Relaxed point defects in Zr3GaC2 (P63/mmc)

Each is one defect in a periodic cell, named by the atoms that it adds and removes. Nearby atoms may have rearranged, and its site needn't be the most stable one. Unless it was free, the lattice is the bulk crystal's, which may come from another functional.

One C vacancy (C35Ga18Zr54), relaxed in r2SCAN:
107
Lattice="-10.0341 0 0 5.0171 -8.6898 0 0 0 19.4852" pbc="T T T"
Zr -3.344 -5.793 0.004
Zr 0 -5.794 0.002
Zr 3.344 -5.793 0.004
Zr -5.017 -2.895 0.002
Zr -1.673 -2.896 0.002
Zr 1.673 -2.896 0.002
Zr -6.688 -0.001 0.002
Zr -3.346 -0.001 0.002
Zr 0 -0.001 0.004
C -3.344 -7.724 1.417
C 0 -7.725 1.415
C 3.344 -7.724 1.417
C -5.017 -4.827 1.417
C -1.672 -4.828 1.417
C 1.672 -4.828 1.417
C -6.689 -1.931 1.415
C -3.345 -1.931 1.415
C 0 -1.931 1.417
Zr -5.017 -6.759 2.6
Zr -1.672 -6.759 2.6
Zr 1.672 -6.759 2.6
Zr -6.69 -3.862 2.6
Zr -3.345 -3.862 2.6
Zr 0 -3.862 2.6
Zr -8.362 -0.966 2.6
Zr -5.017 -0.966 2.598
Zr -1.672 -0.966 2.6
Ga -3.343 -5.792 4.876
Ga 0 -5.801 4.878
Ga 3.343 -5.792 4.876
Ga -8.355 -2.893 4.878
Ga -5.017 -2.894 4.874
Ga -1.679 -2.893 4.878
Ga -6.687 -0.001 4.874
Ga -3.347 -0.001 4.874
Ga 0 -0.002 4.876
Zr -1.665 -6.767 7.146
Zr 1.665 -6.767 7.146
Zr -6.686 -3.852 7.146
Zr -3.348 -3.852 7.146
Zr -8.351 -0.968 7.146
Zr -1.683 -0.968 7.146
Zr -5.017 -6.759 7.161
Zr 0 -3.862 7.159
Zr -5.017 -0.966 7.156
C -3.351 -7.72 8.343
C 0 -7.723 8.34
C 3.351 -7.72 8.343
C -5.017 -4.835 8.343
C -1.683 -4.834 8.348
C 1.683 -4.834 8.348
C -6.69 -1.932 8.34
C -3.344 -1.932 8.34
C 0 -1.919 8.348
Zr -3.284 -5.758 9.714
Zr 3.284 -5.758 9.714
Zr 0 -0.07 9.714
Zr -1.676 -8.688 9.755
Zr 1.676 -8.688 9.755
Zr 0 -5.792 9.754
Zr -5.017 -2.901 9.755
Zr -1.672 -2.897 9.754
Zr 1.672 -2.897 9.754
C -1.689 -6.758 11.168
C 1.689 -6.758 11.168
C -6.682 -3.876 11.168
C -3.352 -3.876 11.168
C 0 -3.862 11.171
C -8.37 -0.952 11.168
C -5.017 -0.966 11.171
C -1.664 -0.952 11.168
Zr -3.295 -7.753 12.393
Zr 3.295 -7.753 12.393
Zr 0 -7.723 12.351
Zr -5.017 -4.77 12.393
Zr -1.676 -4.83 12.352
Zr 1.676 -4.83 12.352
Zr -6.691 -1.932 12.351
Zr -3.344 -1.932 12.351
Zr 0 -1.927 12.352
Ga -5.017 -8.669 14.623
Ga -1.702 -8.673 14.62
Ga 1.702 -8.673 14.62
Ga -6.671 -5.804 14.623
Ga -3.363 -5.804 14.623
Ga 0 -5.789 14.615
Ga -5.017 -2.931 14.62
Ga -1.669 -2.899 14.615
Ga 1.669 -2.899 14.615
Zr -3.345 -7.724 16.894
Zr 0 -7.727 16.885
Zr 3.345 -7.724 16.894
Zr -5.017 -4.828 16.894
Zr -1.673 -4.828 16.889
Zr 1.673 -4.828 16.889
Zr -6.687 -1.93 16.885
Zr -3.347 -1.93 16.885
Zr 0 -1.931 16.889
C -5.017 -6.759 18.08
C -1.672 -6.758 18.072
C 1.672 -6.758 18.072
C -6.69 -3.862 18.072
C -3.344 -3.862 18.072
C 0 -3.862 18.071
C -8.362 -0.966 18.072
C -5.017 -0.966 18.07
C -1.672 -0.966 18.072
